Relaxed structures from a DFT study of a vacancy of O at the 180° domain wall on (100) in polar orthorhombic (Pca21) HfO2

They can include metastable forms and reference structures, such as a clean host or a free molecule. Learned potentials proposed many of the starting structures, and made any amorphous part.

The defect with the wall at one place (Hf64O127), relaxed in r2SCAN+rVV10:
191
Lattice="5.0433 5.0175 0 -5.0433 5.0175 0 -0.0796 -0.0986 41.7542" pbc="T T T"
Hf -4.945 4.926 0.164
Hf 0.098 4.925 0.163
O -2.793 5.775 0.61
O 2.25 5.775 0.61
O -1.239 3.401 1.254
O -1.239 8.419 1.254
O 1.28 3.591 1.362
O 1.28 8.609 1.362
O -0.472 0.784 1.943
O -0.472 5.801 1.943
Hf -2.402 4.882 2.432
Hf 2.641 4.882 2.432
Hf 0.072 2.56 2.773
Hf 0.072 7.577 2.773
O -3.08 6.617 3.244
O 1.963 6.618 3.244
O -1.165 3.936 3.85
O 3.879 3.936 3.85
O -3.692 3.919 3.98
O 1.352 3.919 3.98
O -0.588 1.579 4.527
O -0.588 6.596 4.527
Hf -2.432 2.555 5.037
Hf -2.432 7.572 5.037
Hf 0.093 4.882 5.385
Hf 0.093 9.9 5.385
O -3.11 5.861 5.887
O 1.934 5.861 5.887
O -1.169 3.51 6.444
O -1.169 8.527 6.444
O 1.353 3.516 6.599
O 1.353 8.533 6.599
O -0.591 0.843 7.142
O -0.591 5.861 7.142
Hf -2.428 4.883 7.655
Hf 2.615 4.884 7.655
Hf 0.092 2.552 7.998
Hf 0.092 7.57 7.998
O -3.113 6.591 8.511
O 1.93 6.591 8.511
O -1.167 3.923 9.055
O 3.876 3.923 9.055
O -3.689 3.922 9.216
O 1.355 3.921 9.216
O -0.592 1.573 9.757
O -0.592 6.591 9.757
Hf -2.428 2.552 10.272
Hf -2.428 7.57 10.272
Hf -4.949 4.884 10.614
Hf 0.095 4.884 10.614
O -3.113 5.864 11.129
O 1.931 5.862 11.129
O -1.165 3.514 11.668
O -1.165 8.532 11.671
O 1.356 3.514 11.832
O 1.356 8.531 11.832
O -0.59 0.845 12.375
O -0.59 5.864 12.373
Hf -2.425 4.884 12.888
Hf 2.618 4.883 12.889
Hf 0.098 2.551 13.231
Hf 0.096 7.569 13.231
O -3.107 6.591 13.747
O 1.933 6.591 13.744
O -1.161 3.921 14.282
O 3.88 3.921 14.288
O -3.686 3.926 14.446
O 1.361 3.922 14.446
O -0.583 1.571 14.997
O -0.584 6.592 14.995
Hf -2.423 2.554 15.502
Hf -2.423 7.57 15.508
Hf -4.942 4.879 15.846
Hf 0.106 4.884 15.847
O -3.107 5.858 16.362
O 1.948 5.864 16.361
O -1.16 3.517 16.892
O -1.16 8.535 16.909
O 1.368 3.519 17.058
O 1.358 8.523 17.054
O -0.571 0.842 17.638
O -0.575 5.851 17.616
Hf -2.418 4.866 18.113
Hf 2.625 4.904 18.134
Hf 0.123 2.542 18.454
Hf 0.087 7.574 18.463
O -3.084 6.602 18.946
O 1.931 6.616 18.966
O -1.164 3.846 19.513
O 3.879 3.931 19.532
O -3.695 3.948 19.648
O 1.357 3.945 19.651
O -0.596 6.582 20.23
Hf -2.446 2.552 20.723
Hf -2.462 7.565 20.726
Hf -4.969 4.897 21.046
Hf 0.09 4.868 21.063
O -3.096 5.826 21.548
O 1.961 5.826 21.542
O -1.193 3.531 22.125
O -1.194 8.552 22.124
O 1.329 3.497 22.248
O 1.318 8.517 22.236
O -0.507 0.815 22.857
O -0.495 5.811 22.897
Hf -2.455 4.893 23.323
Hf 2.591 4.895 23.321
Hf 0.1 7.593 23.649
Hf 0.101 2.579 23.654
O -2.821 6.737 24.047
O 2.225 6.74 24.045
O -1.293 3.8 24.792
O 3.752 3.804 24.788
O -3.815 4.136 24.791
O 1.229 4.134 24.794
O 0.229 1.715 25.525
O 0.236 6.739 25.533
Hf -2.689 2.573 25.926
Hf 2.357 2.575 25.926
Hf -0.13 4.896 26.259
Hf 4.913 4.893 26.261
O -2.087 5.815 26.682
O 2.956 5.814 26.684
O 1.134 3.486 27.347
O 1.135 8.505 27.349
O -1.389 3.535 27.458
O -1.389 8.551 27.458
O 0.508 0.815 28.035
O 0.508 5.831 28.036
Hf -2.665 4.881 28.521
Hf 2.378 4.88 28.521
Hf -0.137 2.557 28.865
Hf -0.136 7.574 28.866
O -1.992 6.604 29.351
O 3.051 6.603 29.351
O -3.915 3.929 29.933
O 1.128 3.929 29.933
O -1.395 3.922 30.078
O 3.648 3.922 30.078
O 0.54 1.581 30.627
O 0.541 6.599 30.628
Hf -2.658 2.554 31.135
Hf 2.386 2.553 31.135
Hf -0.132 4.883 31.48
Hf 4.912 4.883 31.48
O -1.975 5.86 31.985
O 3.068 5.86 31.985
O 1.13 3.512 32.539
O 1.13 8.529 32.539
O -1.392 3.513 32.693
O -1.392 8.53 32.693
O 0.549 0.843 33.241
O 0.549 5.86 33.241
Hf -2.652 4.884 33.751
Hf 2.391 4.884 33.751
Hf -0.132 2.553 34.095
Hf -0.132 7.571 34.095
O -1.971 6.594 34.605
O 3.072 6.594 34.605
O -3.912 3.922 35.152
O 1.131 3.922 35.152
O -1.39 3.927 35.305
O 3.653 3.927 35.305
O 0.549 1.576 35.863
O 0.549 6.594 35.863
Hf -2.652 2.554 36.365
Hf 2.391 2.554 36.365
Hf -0.128 4.882 36.713
Hf 4.916 4.882 36.713
O -1.972 5.857 37.221
O 3.071 5.858 37.221
O 1.133 3.517 37.77
O 1.133 8.535 37.77
O -1.395 3.5 37.899
O -1.395 8.518 37.899
O 0.52 0.819 38.506
O 0.52 5.836 38.506
Hf -2.631 4.877 38.977
Hf 2.412 4.877 38.977
Hf -0.157 2.554 39.318
Hf -0.157 7.572 39.318
O -2.088 6.653 39.806
O 2.956 6.653 39.806
O -3.839 3.845 40.388
O 1.204 3.845 40.388
O -1.32 4.036 40.495
O 3.723 4.036 40.495
O 0.234 1.661 41.14
O 0.234 6.679 41.14
Hf -2.657 2.511 41.586
Hf 2.386 2.511 41.586

The defect with the wall at one place (Hf64O127), relaxed in r2SCAN+rVV10:
191
Lattice="5.0433 5.0175 0 -5.0433 5.0175 0 -0.0796 -0.0986 41.7542" pbc="T T T"
Hf -4.944 4.925 0.163
Hf 0.099 4.926 0.163
O -2.792 5.775 0.609
O 2.251 5.775 0.609
O -1.239 3.401 1.254
O -1.239 8.418 1.254
O 1.28 3.591 1.361
O 1.28 8.609 1.361
O -0.471 0.783 1.942
O -0.471 5.801 1.942
Hf -2.402 4.882 2.432
Hf 2.641 4.882 2.432
Hf 0.072 2.56 2.773
Hf 0.072 7.577 2.773
O -3.08 6.617 3.243
O 1.963 6.617 3.243
O -1.165 3.936 3.849
O 3.878 3.936 3.849
O -3.692 3.918 3.98
O 1.351 3.918 3.98
O -0.588 1.578 4.527
O -0.588 6.596 4.527
Hf -2.432 2.554 5.037
Hf -2.432 7.572 5.037
Hf 0.092 4.882 5.385
Hf 0.092 9.899 5.384
O -3.111 5.861 5.887
O 1.933 5.861 5.887
O -1.17 3.509 6.443
O -1.17 8.527 6.443
O 1.352 3.515 6.599
O 1.352 8.533 6.599
O -0.592 0.843 7.142
O -0.592 5.861 7.142
Hf -2.429 4.883 7.655
Hf 2.614 4.883 7.655
Hf 0.09 2.552 7.998
Hf 0.09 7.569 7.998
O -3.115 6.59 8.511
O 1.928 6.59 8.511
O -1.169 3.923 9.054
O 3.874 3.923 9.055
O -3.691 3.921 9.217
O 1.353 3.921 9.216
O -0.594 1.572 9.757
O -0.594 6.59 9.757
Hf -2.43 2.551 10.273
Hf -2.43 7.569 10.272
Hf -4.951 4.884 10.615
Hf 0.093 4.884 10.614
O -3.116 5.864 11.13
O 1.929 5.862 11.13
O -1.167 3.514 11.668
O -1.167 8.531 11.671
O 1.354 3.514 11.834
O 1.354 8.531 11.834
O -0.593 0.845 12.375
O -0.593 5.864 12.373
Hf -2.427 4.884 12.889
Hf 2.616 4.883 12.89
Hf 0.096 2.55 13.232
Hf 0.094 7.568 13.232
O -3.111 6.59 13.749
O 1.93 6.59 13.746
O -1.163 3.92 14.282
O 3.879 3.921 14.289
O -3.688 3.925 14.448
O 1.359 3.92 14.449
O -0.587 1.57 14.997
O -0.588 6.591 14.995
Hf -2.425 2.553 15.503
Hf -2.425 7.57 15.51
Hf -4.944 4.879 15.848
Hf 0.104 4.883 15.848
O -3.112 5.859 16.366
O 1.944 5.865 16.365
O -1.162 3.517 16.893
O -1.162 8.535 16.909
O 1.366 3.52 17.064
O 1.357 8.524 17.059
O -0.578 0.844 17.636
O -0.582 5.854 17.612
Hf -2.419 4.866 18.116
Hf 2.624 4.904 18.138
Hf 0.119 2.539 18.457
Hf 0.084 7.572 18.464
O -3.098 6.594 18.955
O 1.922 6.611 18.972
O -1.166 3.845 19.513
O 3.879 3.93 19.531
O -3.694 3.942 19.662
O 1.357 3.942 19.663
O -0.615 6.57 20.212
Hf -2.446 2.546 20.726
Hf -2.464 7.562 20.729
Hf -4.974 4.9 21.049
Hf 0.082 4.87 21.068
O 1.924 5.849 21.568
O -3.129 5.851 21.575
O -1.186 3.512 22.124
O -1.186 8.535 22.12
O 1.336 3.514 22.279
O 1.326 8.538 22.27
O -0.603 0.859 22.799
O -0.589 5.849 22.846
Hf -2.447 4.879 23.333
Hf 2.599 4.882 23.332
Hf 0.082 2.561 23.678
Hf 0.08 7.576 23.671
O -3.096 6.62 24.163
O 1.953 6.625 24.159
O -1.193 3.904 24.742
O 3.853 3.91 24.734
O -3.717 3.949 24.853
O 1.327 3.949 24.853
O -0.501 1.617 25.503
O -0.499 6.644 25.515
Hf -2.454 2.543 25.937
Hf -2.451 7.56 25.938
Hf -4.937 4.863 26.271
Hf 0.106 4.866 26.271
O -2.82 5.719 26.665
O 2.223 5.719 26.664
O 1.232 3.303 27.407
O -1.289 3.638 27.406
O 1.232 8.321 27.409
O -1.29 8.657 27.406
O 0.237 0.702 28.149
O 0.239 5.717 28.152
Hf -2.683 4.864 28.544
Hf 2.359 4.864 28.544
Hf -0.127 2.544 28.876
Hf -0.127 7.56 28.876
O -2.083 6.642 29.299
O 2.96 6.642 29.299
O -3.905 3.95 29.965
O 1.139 3.95 29.965
O -1.385 3.904 30.075
O 3.659 3.904 30.074
O 0.512 1.606 30.653
O 0.511 6.624 30.653
Hf -2.661 2.557 31.138
Hf 2.382 2.557 31.138
Hf -0.132 4.881 31.482
Hf 4.911 4.881 31.482
O -1.99 5.85 31.966
O 3.054 5.85 31.966
O 1.132 3.508 32.55
O 1.132 8.526 32.55
O -1.391 3.514 32.692
O -1.391 8.531 32.692
O 0.542 0.838 33.246
O 0.543 5.855 33.246
Hf -2.653 4.883 33.75
Hf 2.39 4.883 33.75
Hf -0.13 2.554 34.096
Hf -0.13 7.572 34.096
O -1.975 6.596 34.599
O 3.068 6.596 34.599
O -3.909 3.925 35.155
O 1.134 3.925 35.155
O -1.388 3.927 35.304
O 3.655 3.927 35.304
O 0.548 1.579 35.864
O 0.548 6.596 35.864
Hf -2.651 2.555 36.364
Hf 2.392 2.555 36.364
Hf -0.126 4.882 36.713
Hf 4.917 4.882 36.713
O -1.972 5.857 37.219
O 3.071 5.857 37.219
O 1.135 3.517 37.771
O 1.135 8.534 37.771
O -1.393 3.501 37.898
O -1.393 8.518 37.898
O 0.521 0.818 38.506
O 0.521 5.836 38.506
Hf -2.63 4.877 38.976
Hf 2.414 4.877 38.976
Hf -0.156 2.555 39.317
Hf -0.156 7.572 39.317
O -2.087 6.653 39.805
O 2.956 6.653 39.805
O -3.838 3.845 40.388
O 1.205 3.846 40.388
O -1.319 4.036 40.494
O 3.725 4.036 40.494
O 0.234 1.662 41.139
O 0.234 6.679 41.139
Hf -2.657 2.511 41.585
Hf 2.387 2.511 41.585
